Relaxed structures: Zn(0001) on C-ended WC(0001) (tungsten carbide structure)

The metal film is strained to fit the substrate, and the learned potential PET-MAD placed it. DFT then relaxed the substrate's upper half and the film's two nearest planes, with the rest of the film rigid.

The substrate's slab alone (21 C and 21 W atoms), relaxed in r2SCAN+rVV10:
42
Lattice="-5.8134 -5.0345 0 1.4534 -7.5518 0 0 0 27.2857" pbc="T T F"
W -2.907 -10.07 5.5
W -4.36 -7.552 5.5
W -1.454 -7.552 5.5
W -2.907 -5.035 5.5
W 0 -5.035 5.5
W -1.454 -2.518 5.5
W 0 -0.001 5.5
C -4.36 -10.908 6.859
C -2.907 -8.391 6.859
C 0 -8.391 6.859
C -4.36 -5.874 6.859
C -1.454 -5.874 6.859
C -2.907 -3.357 6.859
C 0 -3.357 6.859
W -2.907 -10.069 8.296
W -4.36 -7.552 8.296
W -1.453 -7.552 8.296
W -2.907 -5.035 8.296
W 0 -5.035 8.296
W -1.453 -2.517 8.296
W 0 0 8.296
C -4.36 -10.907 9.666
C -2.907 -8.39 9.666
C 0 -8.39 9.666
C -4.36 -5.873 9.666
C -1.454 -5.873 9.666
C -2.907 -3.355 9.666
C 0 -3.355 9.666
W -2.908 -10.07 11.188
W -4.361 -7.552 11.188
W -1.454 -7.552 11.188
W -2.908 -5.035 11.188
W -0.001 -5.035 11.188
W -1.454 -2.518 11.188
W -0.001 -0.001 11.188
C -4.362 -10.911 12.274
C -2.909 -8.394 12.274
C -0.002 -8.394 12.274
C -4.362 -5.876 12.274
C -1.456 -5.876 12.274
C -2.909 -3.359 12.274
C -0.002 -3.359 12.274

The strained film alone (36 Zn atoms), relaxed in r2SCAN+rVV10:
36
Lattice="-5.8134 -5.0345 0 1.4534 -7.5518 0 0 0 27.2857" pbc="T T F"
Zn -3.437 -11.359 14.491
Zn -1.499 -9.681 14.491
Zn -3.921 -8.841 14.491
Zn 0.439 -8.002 14.491
Zn -1.983 -7.163 14.491
Zn -4.406 -6.324 14.491
Zn -0.046 -5.485 14.491
Zn -2.468 -4.646 14.491
Zn -0.53 -2.968 14.491
Zn -2.953 -9.966 16.95
Zn -1.015 -8.288 16.95
Zn -3.437 -7.449 16.95
Zn 0.923 -6.61 16.95
Zn -1.5 -5.771 16.95
Zn -3.922 -4.932 16.95
Zn 0.438 -4.093 16.95
Zn -1.984 -3.254 16.95
Zn -0.046 -1.576 16.95
Zn -3.435 -11.36 19.297
Zn -1.497 -9.682 19.297
Zn -3.92 -8.843 19.297
Zn 0.44 -8.004 19.297
Zn -1.982 -7.165 19.297
Zn -4.404 -6.326 19.297
Zn -0.044 -5.487 19.297
Zn -2.466 -4.647 19.297
Zn -0.529 -2.969 19.297
Zn -2.951 -9.962 21.667
Zn -1.013 -8.283 21.667
Zn -3.435 -7.444 21.667
Zn 0.925 -6.605 21.667
Zn -1.497 -5.766 21.667
Zn -3.92 -4.927 21.667
Zn 0.44 -4.088 21.667
Zn -1.982 -3.249 21.667
Zn -0.044 -1.571 21.667
